Relaxed point defects in BeCd4Te5 (R3m)

Each is one defect in a periodic cell, named by the atoms that it adds and removes. Nearby atoms may have rearranged, and its site needn't be the most stable one. Unless it was free, the lattice is the bulk crystal's, which may come from another functional.

Cd in place of one Te atom (Be7Cd29Te34, charge -4), loosely relaxed in r2SCAN+rVV10:
70
Lattice="-8.9582 -7.7581 0 2.2396 -11.6371 0 0 -2.586 18.5306" pbc="T T T"
Te -4.45 -13.116 0.291
Te -0.118 -13.096 0.531
Te -4.48 -5.025 0.533
Te -6.566 -16.482 0.567
Te -2.445 -8.824 0.606
Te -0.376 -5.119 0.589
Te -6.531 -8.239 0.894
Cd -4.481 -12.976 3.094
Cd -6.633 -16.777 3.332
Cd -0.162 -12.933 3.29
Cd -0.153 -5.212 3.338
Cd -4.479 -5.095 3.338
Cd -2.266 -8.901 3.362
Cd -6.701 -8.943 3.629
Te -6.754 -14.147 4.379
Te -4.446 -10.414 4.387
Te 0.006 -10.301 4.35
Te -0.067 -2.553 4.377
Te -2.339 -14.181 4.531
Te -4.448 -17.975 4.641
Te -2.333 -6.408 4.633
Cd -6.766 -14.173 7.184
Cd -4.471 -10.352 7.208
Cd 0.008 -10.29 7.168
Cd -0.032 -2.53 7.189
Cd -2.293 -14.185 7.341
Cd -4.504 -17.985 7.444
Cd -2.269 -6.422 7.437
Te -6.747 -11.594 8.292
Te -6.757 -19.366 8.37
Te -2.207 -11.568 8.355
Te -4.519 -7.784 8.375
Te 0.016 -7.743 8.378
Te -2.241 -3.798 8.374
Te -4.559 -15.399 8.464
Cd -6.739 -11.748 11.137
Cd -6.748 -19.339 11.234
Cd -2.204 -11.67 11.227
Cd -4.495 -7.794 11.215
Cd -2.121 -3.874 11.229
Cd -4.572 -15.455 11.338
Cd 0.073 -7.657 11.25
Te -2.237 -16.802 12.13
Te -6.745 -9.125 12.173
Te -2.194 -9.033 12.199
Te -4.461 -12.863 12.338
Te -6.746 -16.83 12.409
Te 0.041 -12.937 12.36
Te 0.041 -5.146 12.432
Cd -2.228 -16.954 14.975
Cd -6.663 -9.339 15.017
Cd -2.262 -8.91 15.052
Cd -7.973 -14.049 15.17
Cd -5.071 -13.284 15.246
Cd 0.119 -13.117 15.283
Cd -6.733 -16.613 15.445
Te -4.478 -18.343 15.893
Te -2.296 -14.302 15.903
Te -2.046 -6.299 15.942
Te -4.351 -10.47 16.039
Te -0.095 -10.428 16.06
Te -8.838 -10.604 16.245
Be -6.082 -14.794 16.797
Cd -7.206 -12.99 17.746
Be -2.231 -15.118 18.104
Be -6.042 -21.232 18.312
Be -4.378 -18.153 18.323
Be -0.755 -9.936 18.308
Be -4.39 -10.026 18.436
Be -2.39 -6.446 18.369

Cd in place of one Te atom (Be7Cd29Te34, charge +1, atomic moments summing to 0.4 μB), relaxed in r2SCAN+rVV10:
70
Lattice="-8.9582 -7.7581 0 2.2396 -11.6371 0 0 -2.586 18.5306" pbc="T T T"
Te -6.702 -16.81 0.509
Te -4.47 -12.947 0.511
Te 0.02 -12.938 0.625
Te -6.711 -9.055 0.594
Te -2.233 -9.081 0.611
Te -4.463 -5.177 0.618
Te 0.034 -5.202 0.565
Cd -6.615 -16.733 3.262
Cd -4.459 -13.033 3.264
Cd -0.251 -5.094 3.305
Cd -2.272 -9.242 3.419
Cd -6.704 -8.986 3.393
Cd -4.403 -5.162 3.439
Cd 0.091 -12.88 3.452
Te -4.472 -18.028 4.498
Te -2.22 -14.181 4.479
Te -4.579 -10.492 4.476
Te 0.137 -10.24 4.48
Te -2.214 -6.624 4.511
Te 0.085 -2.63 4.527
Cd -6.708 -14.213 4.694
Cd -4.501 -18.06 7.325
Cd -2.279 -14.209 7.296
Cd -4.488 -10.359 7.298
Cd 0.012 -10.321 7.297
Cd -2.235 -6.463 7.333
Cd 0.001 -2.589 7.353
Cd -6.819 -14.154 7.458
Te -6.721 -19.387 8.348
Te -2.228 -11.624 8.323
Te -4.499 -7.762 8.306
Te -2.267 -3.869 8.32
Te -4.512 -15.482 8.36
Te -0.049 -7.785 8.435
Te -6.713 -11.573 8.45
Cd -6.716 -19.389 11.15
Cd -2.236 -11.63 11.129
Cd -4.479 -7.757 11.109
Cd -2.237 -3.869 11.124
Cd -4.474 -15.511 11.168
Cd -6.705 -11.62 11.247
Cd -0.013 -7.767 11.231
Te -6.706 -16.814 12.216
Te -2.221 -16.815 12.176
Te -4.45 -12.933 12.222
Te 0.004 -12.93 12.18
Te -2.267 -9.063 12.213
Te -6.709 -9.02 12.218
Te -0.012 -5.166 12.207
Cd -6.716 -16.817 15.007
Cd -2.218 -16.812 14.964
Cd -4.458 -12.937 15.012
Cd 0.01 -12.927 14.968
Cd -6.713 -9.067 15.003
Cd -2.263 -9.053 15
Cd -0.014 -5.177 14.991
Te -4.453 -18.11 16.011
Te -6.72 -14.222 16.031
Te -2.21 -14.236 16.037
Te -0.012 -10.349 16.033
Te -0.002 -2.598 16.038
Te -4.478 -10.358 16.064
Te -2.24 -6.473 16.059
Be -4.458 -18.11 18.413
Be -6.703 -14.209 18.44
Be -2.206 -14.208 18.448
Be -0.008 -10.379 18.443
Be 0.004 -2.617 18.448
Be -4.477 -10.347 18.474
Be -2.276 -6.45 18.47

Cd in place of one Te atom (Be7Cd29Te34, charge -1, atomic moments summing to 0.4 μB), relaxed in r2SCAN+rVV10:
70
Lattice="-8.9582 -7.7581 0 2.2396 -11.6371 0 0 -2.586 18.5306" pbc="T T T"
Te -6.728 -16.811 0.613
Te -0.021 -12.938 0.601
Te -2.257 -9.056 0.631
Te -6.704 -9.044 0.57
Te -4.461 -5.174 0.578
Te -0.002 -5.172 0.602
Te -4.492 -12.941 0.653
Cd -6.724 -16.823 3.444
Cd -0.03 -12.935 3.428
Cd -6.722 -9.024 3.366
Cd 0.016 -5.227 3.423
Cd -4.419 -5.129 3.391
Cd -4.486 -12.932 3.488
Cd -2.296 -9.041 3.46
Te -6.663 -6.442 4.405
Te 0.007 -2.609 4.382
Te -6.713 -14.253 4.544
Te -4.519 -10.34 4.547
Te -0.034 -10.346 4.47
Te -2.228 -6.452 4.537
Te -2.246 -14.235 4.559
Cd -8.424 -9.65 7.069
Cd -6.84 -7.279 7.121
Cd -0.168 -10.513 7.286
Cd -2.304 -14.575 7.396
Cd -6.635 -14.328 7.386
Cd -4.46 -10.303 7.398
Cd -2.04 -6.127 7.357
Te -4.582 -16.047 8.235
Te -1.891 -3.458 8.222
Te -2.382 -11.894 8.348
Te -6.758 -11.667 8.294
Te -0.027 -7.831 8.306
Te -4.277 -7.638 8.295
Cd -6.949 -19.093 8.703
Cd -4.507 -15.594 11.012
Cd -2.197 -3.779 10.996
Cd -2.254 -11.65 11.141
Cd -6.732 -11.593 11.093
Cd -4.497 -7.724 11.09
Cd 0 -7.749 11.104
Cd -6.795 -19.283 11.348
Te -2.188 -16.751 12.122
Te -4.517 -12.987 12.127
Te -6.715 -9.024 12.209
Te -2.252 -9.049 12.168
Te -0.023 -5.145 12.158
Te -6.728 -16.679 12.35
Te -0.055 -12.938 12.31
Cd -2.241 -16.804 14.925
Cd -4.499 -12.943 14.921
Cd -6.697 -9.064 14.993
Cd -2.231 -9.044 14.959
Cd -0.011 -5.155 14.951
Cd -6.724 -16.774 15.116
Cd -0.061 -12.956 15.076
Te -4.452 -10.365 16.027
Te -2.241 -6.457 16.022
Te -0.003 -2.579 16.047
Te -4.459 -18.109 16.053
Te -2.305 -14.254 16.079
Te -6.733 -14.175 16.081
Te -0.019 -10.349 16.074
Be -4.465 -10.36 18.448
Be -2.26 -6.456 18.449
Be -4.473 -18.094 18.476
Be -6.73 -14.195 18.49
Be -2.284 -14.243 18.497
Be 2.227 -14.213 18.465
Be -0.022 -10.336 18.486

Be in place of one Te atom (Be8Cd28Te34, charge +2), relaxed in r2SCAN+rVV10:
70
Lattice="-8.9582 -7.7581 0 2.2396 -11.6371 0 0 -2.586 18.5306" pbc="T T T"
Te -0.137 -12.85 0.543
Be -6.55 -11.846 0.457
Te -6.363 -9.383 0.527
Te -4.385 -5.221 0.536
Te -6.763 -16.742 0.636
Te -4.438 -13.071 0.642
Te -2.114 -9.044 0.589
Te 0.121 -5.182 0.572
Cd -0.063 -12.867 3.396
Cd -2.241 -9.036 3.418
Cd -4.43 -5.163 3.364
Cd 0.017 -5.217 3.431
Cd -6.778 -16.824 3.494
Cd -4.47 -12.993 3.502
Cd -6.763 -9.061 3.547
Te -4.476 -10.37 4.432
Te -6.697 -6.444 4.401
Te -0.073 -2.608 4.404
Te -2.211 -14.26 4.497
Te -6.722 -14.245 4.526
Te -0.042 -10.344 4.54
Te -2.236 -6.472 4.474
Cd -4.483 -18.127 7.231
Cd -0.02 -2.622 7.232
Cd -2.228 -14.271 7.315
Cd -6.723 -14.25 7.34
Cd -4.48 -10.373 7.258
Cd -2.25 -6.482 7.285
Cd -0.045 -10.376 7.361
Te -6.715 -19.435 8.283
Te -4.473 -15.564 8.341
Te -6.732 -11.647 8.312
Te -4.493 -7.789 8.302
Te -2.283 -11.695 8.377
Te -0.019 -7.777 8.359
Te -2.219 -3.917 8.367
Cd -6.693 -19.444 11.076
Cd -4.423 -15.496 11.136
Cd -6.745 -11.786 11.101
Cd -4.54 -7.807 11.099
Cd -0.083 -7.722 11.15
Cd -2.287 -11.752 11.179
Cd -2.218 -3.987 11.169
Te -6.729 -16.819 12.075
Te -2.239 -16.88 12.214
Te 0.021 -12.999 12.163
Te -6.743 -9.156 12.178
Te -2.288 -9.127 12.15
Te -4.531 -12.987 12.341
Te 0.014 -5.22 12.367
Cd -6.707 -17.217 14.767
Cd -0.341 -12.935 14.893
Cd -2.221 -8.977 14.902
Cd -6.744 -8.87 14.935
Cd -2.007 -16.717 14.989
Cd -8.197 -13.231 15.122
Cd -5.294 -13.172 15.082
Te -4.376 -17.973 16.047
Te -2.602 -14.155 15.999
Te -4.584 -10.433 16.022
Te -0.024 -10.372 16.042
Te -1.938 -6.404 15.972
Te 0.041 -2.622 16.063
Be -6.796 -11.609 16.676
Be 1.596 -13.818 18.321
Be -2.279 -14.19 18.401
Be -4.224 -10.424 18.446
Be -2.221 -6.513 18.36
Be -4.457 -18.154 18.458
Be 0.055 -10.311 18.49

Be in place of one Te atom (Be8Cd28Te34, charge +4), relaxed in r2SCAN+rVV10:
70
Lattice="-8.9582 -7.7581 0 2.2396 -11.6371 0 0 -2.586 18.5306" pbc="T T T"
Te -6.722 -16.864 0.483
Te -4.484 -12.992 0.513
Te 0.034 -12.999 0.539
Te -6.721 -9.098 0.501
Te -2.277 -9.141 0.527
Te -4.463 -5.232 0.511
Te 0.026 -5.24 0.518
Cd -6.797 -17.37 3.149
Cd -3.988 -12.824 3.177
Cd -6.689 -8.898 3.23
Cd -0.457 -5.07 3.19
Cd -0.069 -12.893 3.298
Cd -2.157 -9.062 3.264
Cd -4.487 -5.235 3.265
Te -4.492 -18.044 4.478
Te -2.138 -14.347 4.506
Te -2.316 -6.588 4.505
Te -4.64 -10.474 4.571
Te -0.066 -10.394 4.556
Te 0.17 -2.69 4.561
Be -6.722 -10.984 5.703
Cd -4.516 -18.178 7.264
Cd -2.258 -14.199 7.304
Cd -2.264 -6.446 7.299
Cd 0.042 -10.365 7.375
Cd -4.21 -10.253 7.441
Cd -0.287 -2.506 7.43
Cd -6.724 -14.259 7.913
Te -6.722 -11.515 8.046
Te -4.419 -15.601 8.322
Te -6.698 -19.379 8.417
Te -2.148 -11.7 8.43
Te -0.095 -7.79 8.371
Te -4.491 -7.708 8.354
Te -2.351 -3.941 8.413
Cd -4.477 -15.643 11.15
Cd -6.783 -19.415 11.232
Cd -2.249 -11.659 11.246
Cd -0.022 -7.863 11.198
Cd -4.437 -7.772 11.159
Cd -2.284 -3.882 11.226
Cd -6.735 -11.633 11.587
Te -4.463 -13.047 12.144
Te -0.058 -5.257 12.148
Te -2.242 -16.859 12.216
Te -6.723 -16.839 12.22
Te -0.021 -12.967 12.234
Te -2.264 -9.094 12.229
Te -6.714 -8.992 12.179
Cd -2.249 -16.872 14.993
Cd -6.734 -16.846 15.011
Cd -4.469 -13.001 14.953
Cd 0.004 -12.978 15.015
Cd -6.711 -9.077 14.983
Cd -2.255 -9.097 15.015
Cd -0.01 -5.24 14.951
Te -4.489 -18.145 16.022
Te -6.719 -14.26 16.014
Te -2.234 -14.287 16.001
Te -4.488 -10.416 15.983
Te -0.012 -10.393 16.021
Te -2.238 -6.513 16.01
Te 0.014 -2.655 15.968
Be -4.426 -18.182 18.411
Be -2.251 -14.279 18.389
Be -6.724 -14.233 18.411
Be -4.501 -10.398 18.378
Be -0.026 -10.427 18.409
Be -2.246 -6.513 18.399
Be 0.002 -2.647 18.358

Be in place of one Te atom (Be8Cd28Te34, charge -2), relaxed in r2SCAN+rVV10:
70
Lattice="-8.9582 -7.7581 0 2.2396 -11.6371 0 0 -2.586 18.5306" pbc="T T T"
Te -4.483 -12.927 0.643
Te -0.026 -12.922 0.586
Te -6.703 -9.028 0.59
Te -2.251 -9.049 0.637
Te -4.464 -5.172 0.619
Te -0.001 -5.165 0.628
Te -6.718 -16.817 0.657
Cd -0.043 -12.876 3.418
Cd -6.713 -8.96 3.407
Cd -6.726 -16.894 3.521
Cd -4.498 -12.942 3.495
Cd -2.257 -9.06 3.484
Cd -4.501 -5.163 3.46
Cd 0.013 -5.236 3.467
Te -0.001 -2.582 4.357
Te -4.522 -10.34 4.527
Te -2.247 -6.461 4.545
Te -6.717 -14.272 4.566
Te -2.242 -14.232 4.556
Te -0.055 -10.351 4.592
Te -6.682 -6.462 4.621
Cd 0.046 -1.582 6.992
Cd -2.32 -14.558 7.421
Cd -4.575 -10.363 7.384
Cd -1.958 -6.295 7.387
Cd -6.733 -14.237 7.454
Cd 0.086 -11.048 7.485
Cd -6.847 -7.252 7.516
Te -6.984 -11.526 8.213
Te -1.947 -3.605 8.216
Te -4.616 -15.938 8.268
Te 0.028 -8.079 8.259
Te -4.219 -7.733 8.349
Te -2.461 -11.888 8.362
Be -6.775 -19.124 8.503
Cd -6.636 -19.104 10.789
Cd -6.74 -11.533 11.011
Cd 0.045 -7.768 11.043
Cd -2.189 -3.73 11.023
Cd -4.514 -15.552 11.051
Cd -4.483 -7.767 11.149
Cd -2.195 -11.694 11.153
Te -2.176 -16.743 12.118
Te -4.529 -12.929 12.121
Te -0.001 -5.159 12.125
Te 0.156 -12.817 12.17
Te -2.207 -9.065 12.179
Te -6.784 -8.975 12.176
Te -6.711 -16.727 12.334
Cd -2.243 -16.789 14.918
Cd -4.508 -12.927 14.913
Cd -0.025 -12.928 14.931
Cd -6.705 -9.053 14.947
Cd -0.009 -5.153 14.92
Cd -2.214 -9.049 14.963
Cd -6.716 -16.78 15.092
Te -2.269 -14.213 16.03
Te -4.46 -10.346 16.03
Te -2.242 -6.454 16.026
Te -0.007 -2.57 16.032
Te -4.452 -18.109 16.065
Te -6.735 -14.173 16.082
Te -0.003 -10.362 16.086
Be -4.474 -18.099 18.489
Be -6.724 -14.189 18.496
Be -2.267 -14.214 18.459
Be 2.229 -14.201 18.455
Be -4.471 -10.342 18.453
Be -0.015 -10.341 18.501
Be -2.259 -6.447 18.457

Be in place of one Te atom (Be8Cd28Te34, charge -4), loosely relaxed in r2SCAN+rVV10:
70
Lattice="-8.9582 -7.7581 0 2.2396 -11.6371 0 0 -2.586 18.5306" pbc="T T T"
Te -6.711 -16.808 0.6
Te -0.006 -12.941 0.615
Te -6.714 -9.058 0.631
Te -2.25 -9.059 0.607
Te -4.452 -5.158 0.6
Te 0.004 -5.199 0.605
Te -4.484 -12.944 0.662
Cd -6.711 -16.86 3.439
Cd -4.481 -12.941 3.531
Cd 0.041 -12.921 3.47
Cd -6.749 -9.052 3.496
Cd -2.283 -9.068 3.467
Cd 0.027 -5.232 3.467
Cd -4.436 -5.144 3.457
Te -0.027 -10.33 4.472
Te -6.66 -6.443 4.455
Te 0.001 -2.667 4.478
Te -6.701 -14.289 4.569
Te -2.205 -14.209 4.56
Te -4.505 -10.356 4.579
Te -2.231 -6.491 4.55
Cd -5.094 -18.137 7.33
Cd 0.727 -10.543 7.329
Cd -2.352 -6.596 7.444
Cd -0.112 -2.173 7.396
Cd -6.675 -14.34 7.484
Cd -2.139 -14.001 7.46
Cd -4.555 -10.404 7.51
Be -6.588 -19.535 8.327
Te -4.305 -15.525 8.334
Te -6.882 -11.714 8.295
Te -2.062 -11.371 8.283
Te -0.038 -7.865 8.332
Te -4.73 -7.724 8.278
Te -2.222 -3.948 8.302
Cd -6.731 -19.331 10.571
Cd -2.172 -11.663 11.045
Cd -4.531 -7.81 11.046
Cd -4.536 -15.525 11.11
Cd -6.724 -11.544 11.065
Cd 0.057 -7.753 11.102
Cd -2.269 -3.793 11.077
Te -6.717 -16.885 12.214
Te -2.236 -16.823 12.174
Te -4.473 -12.899 12.159
Te 0.095 -12.864 12.192
Te -6.816 -8.982 12.199
Te -2.242 -9.046 12.171
Te -0.008 -5.147 12.176
Cd -2.255 -16.834 14.942
Cd -0.058 -12.962 14.935
Cd -4.475 -12.912 14.936
Cd -6.701 -9.075 14.937
Cd -2.223 -9.051 14.941
Cd 0.011 -5.145 14.945
Cd -6.717 -16.769 14.956
Te 0.009 -10.364 16.038
Te -2.226 -6.46 16.035
Te -4.489 -18.116 16.056
Te -2.278 -14.257 16.071
Te -6.711 -14.195 16.072
Te -4.459 -10.341 16.063
Te -0.012 -2.57 16.056
Be -0.006 -10.337 18.447
Be -4.479 -18.093 18.466
Be -6.723 -14.211 18.487
Be -2.264 -14.234 18.484
Be -4.47 -10.356 18.472
Be -2.253 -6.459 18.453
Be -0.004 -2.586 18.464

Be in place of one Te atom (Be8Cd28Te34, charge +1, atomic moments summing to 0.5 μB), relaxed in r2SCAN+rVV10:
70
Lattice="-8.9582 -7.7581 0 2.2396 -11.6371 0 0 -2.586 18.5306" pbc="T T T"
Be -6.538 -11.874 0.414
Te -6.373 -9.408 0.504
Te -2.093 -9.047 0.54
Te -4.387 -5.269 0.501
Te -6.772 -16.744 0.609
Te -4.409 -13.082 0.606
Te -0.134 -12.877 0.556
Te 0.12 -5.176 0.574
Cd -4.441 -5.187 3.326
Cd -0.057 -12.876 3.401
Cd -2.228 -9.033 3.371
Cd 0.015 -5.211 3.427
Cd -6.786 -16.826 3.451
Cd -4.461 -12.99 3.472
Cd -6.763 -9.075 3.48
Te -4.47 -10.363 4.415
Te -6.709 -6.461 4.386
Te -0.061 -2.605 4.426
Te -2.214 -14.281 4.487
Te -6.716 -14.249 4.513
Te -0.044 -10.344 4.539
Te -2.239 -6.477 4.474
Cd -4.485 -18.131 7.221
Cd -4.484 -10.373 7.249
Cd -6.726 -14.255 7.334
Cd -2.218 -14.269 7.315
Cd -2.249 -6.483 7.298
Cd -0.012 -2.611 7.264
Cd -0.036 -10.372 7.369
Te -6.709 -19.422 8.318
Te -4.47 -15.567 8.329
Te -6.725 -11.656 8.333
Te -4.497 -7.791 8.313
Te -2.285 -11.689 8.376
Te -0.018 -7.777 8.382
Te -2.214 -3.915 8.389
Cd -6.706 -19.427 11.134
Cd -4.524 -15.502 11.138
Cd -6.728 -11.797 11.144
Cd -4.54 -7.787 11.131
Cd -2.332 -11.751 11.196
Cd 0.008 -7.776 11.198
Cd -2.223 -3.996 11.214
Te -6.716 -16.867 12.234
Te -2.278 -16.852 12.215
Te -0.004 -12.99 12.158
Te -6.744 -9.163 12.179
Te -2.284 -9.119 12.158
Te -4.538 -13.007 12.389
Te 0.015 -5.24 12.385
Cd -0.239 -12.778 14.914
Cd -2.201 -9.073 14.934
Cd -2.077 -16.73 15.018
Cd -6.538 -16.285 15.03
Cd -6.749 -8.924 14.953
Cd -5.398 -13.626 15.135
Cd -8.301 -13.253 15.19
Te -4.632 -10.632 15.943
Te -4.435 -18.01 16.001
Te -2.491 -14.11 15.959
Te 0.173 -10.199 15.965
Te -2.01 -6.458 15.962
Te -0.052 -2.599 16.046
Be -6.866 -11.61 16.637
Be 1.551 -13.806 18.302
Be -2.234 -6.527 18.347
Be -4.38 -18.166 18.391
Be -2.241 -14.195 18.359
Be -4.25 -10.532 18.361
Be 0.067 -10.29 18.396

Be in place of one Te atom (Be8Cd28Te34, charge +3, atomic moments summing to 0.4 μB), relaxed in r2SCAN+rVV10:
70
Lattice="-8.9582 -7.7581 0 2.2396 -11.6371 0 0 -2.586 18.5306" pbc="T T T"
Te -6.729 -9.101 0.53
Te 0.015 -5.247 0.548
Te -6.714 -16.819 0.56
Te -4.523 -13.03 0.586
Te 0.019 -12.992 0.579
Te -2.275 -9.138 0.578
Te -4.491 -5.219 0.571
Cd -6.442 -16.348 3.32
Cd -4.8 -13.648 3.334
Cd -0.078 -12.691 3.33
Cd -2.085 -9.167 3.333
Cd -6.649 -8.9 3.277
Cd -0.379 -5.103 3.253
Cd -4.409 -5.17 3.37
Te -2.201 -14.181 4.419
Te -4.68 -10.759 4.354
Te 0.286 -10.162 4.428
Te -4.464 -18.022 4.465
Te -2.276 -6.642 4.519
Te 0.139 -2.66 4.555
Be -6.71 -11.043 5.608
Cd -2.243 -14.206 7.208
Cd 0.05 -10.375 7.203
Cd -4.21 -10.305 7.16
Cd -4.468 -18.156 7.252
Cd -2.256 -6.46 7.317
Cd -0.245 -2.515 7.435
Cd -6.737 -14.311 7.858
Te -6.696 -11.558 7.973
Te -4.392 -15.583 8.335
Te -2.145 -11.674 8.321
Te -4.48 -7.813 8.295
Te -6.7 -19.355 8.378
Te -0.095 -7.843 8.386
Te -2.35 -3.933 8.397
Cd -2.226 -11.642 11.135
Cd -4.439 -7.821 11.1
Cd -6.79 -19.425 11.185
Cd -4.468 -15.636 11.162
Cd -0.021 -7.865 11.206
Cd -2.283 -3.877 11.204
Cd -6.725 -11.681 11.611
Te -6.717 -16.853 12.219
Te -2.228 -16.899 12.188
Te -4.416 -13.035 12.16
Te -0.032 -12.962 12.238
Te -2.268 -9.11 12.238
Te -6.724 -9.022 12.16
Te -0.071 -5.26 12.194
Cd -6.736 -16.857 15.015
Cd -2.246 -16.87 14.972
Cd -4.467 -12.989 14.98
Cd -0.037 -12.986 15.034
Cd -6.725 -9.1 14.97
Cd -2.266 -9.094 15.032
Cd -0.016 -5.215 15.013
Te -4.481 -18.16 15.988
Te -6.722 -14.265 16.023
Te -4.499 -10.409 16.022
Te -0.021 -10.395 16.036
Te -2.251 -6.508 16.039
Te -0.006 -2.621 16.029
Te -2.266 -14.309 16.059
Be -4.526 -18.125 18.385
Be -6.704 -14.299 18.434
Be -4.515 -10.375 18.433
Be 0.009 -10.418 18.44
Be -2.303 -6.53 18.441
Be 0.005 -2.64 18.44
Be -2.231 -14.278 18.469

Be in place of one Te atom (Be8Cd28Te34, charge -3, atomic moments summing to 0.5 μB), relaxed in r2SCAN+rVV10:
70
Lattice="-8.9582 -7.7581 0 2.2396 -11.6371 0 0 -2.586 18.5306" pbc="T T T"
Te -6.717 -16.813 0.642
Te -0.016 -12.934 0.591
Te -2.254 -9.051 0.627
Te -6.705 -9.037 0.604
Te -4.46 -5.164 0.612
Te 0.002 -5.174 0.623
Te -4.486 -12.934 0.653
Cd -0.009 -12.913 3.43
Cd -6.741 -9.002 3.436
Cd -6.715 -16.874 3.504
Cd -4.496 -12.956 3.511
Cd -2.28 -9.051 3.477
Cd -4.466 -5.152 3.457
Cd 0.017 -5.225 3.471
Te -0.003 -2.613 4.428
Te -4.523 -10.352 4.541
Te -0.054 -10.347 4.503
Te -6.663 -6.456 4.54
Te -6.718 -14.276 4.576
Te -2.228 -14.224 4.565
Te -2.237 -6.466 4.555
Cd 0.022 -1.693 7.172
Cd 0.214 -10.911 7.38
Cd -4.609 -10.372 7.416
Cd -6.944 -7.093 7.422
Cd -2.054 -6.323 7.431
Cd -2.287 -14.361 7.461
Cd -6.697 -14.281 7.488
Te -6.969 -11.595 8.239
Te -4.494 -15.816 8.291
Te -2.357 -11.703 8.349
Te -0.001 -8.002 8.271
Te -4.323 -7.727 8.324
Te -2.019 -3.673 8.261
Be -6.746 -19.115 8.424
Cd -6.664 -19.285 10.686
Cd -6.728 -11.544 11.02
Cd 0.079 -7.768 11.049
Cd -2.228 -3.771 11.047
Cd -4.536 -15.538 11.069
Cd -2.179 -11.681 11.138
Cd -4.496 -7.786 11.113
Te -2.211 -16.78 12.144
Te -4.508 -12.921 12.141
Te 0.004 -5.16 12.142
Te 0.127 -12.856 12.2
Te -2.203 -9.05 12.174
Te -6.774 -8.995 12.193
Te -6.71 -16.837 12.274
Cd -2.253 -16.813 14.929
Cd -4.498 -12.919 14.927
Cd -0.047 -12.942 14.947
Cd -6.703 -9.055 14.95
Cd -0.003 -5.145 14.925
Cd -6.724 -16.762 15.017
Cd -2.213 -9.05 14.951
Te -4.458 -10.339 16.042
Te -2.234 -6.456 16.026
Te -0.01 -2.568 16.042
Te -4.479 -18.104 16.061
Te -6.73 -14.179 16.079
Te -2.28 -14.238 16.052
Te 0.006 -10.357 16.069
Be -4.476 -18.098 18.479
Be -6.726 -14.198 18.492
Be -2.268 -14.224 18.472
Be 2.232 -14.202 18.458
Be -4.472 -10.345 18.458
Be -0.013 -10.339 18.481
Be -2.254 -6.452 18.45
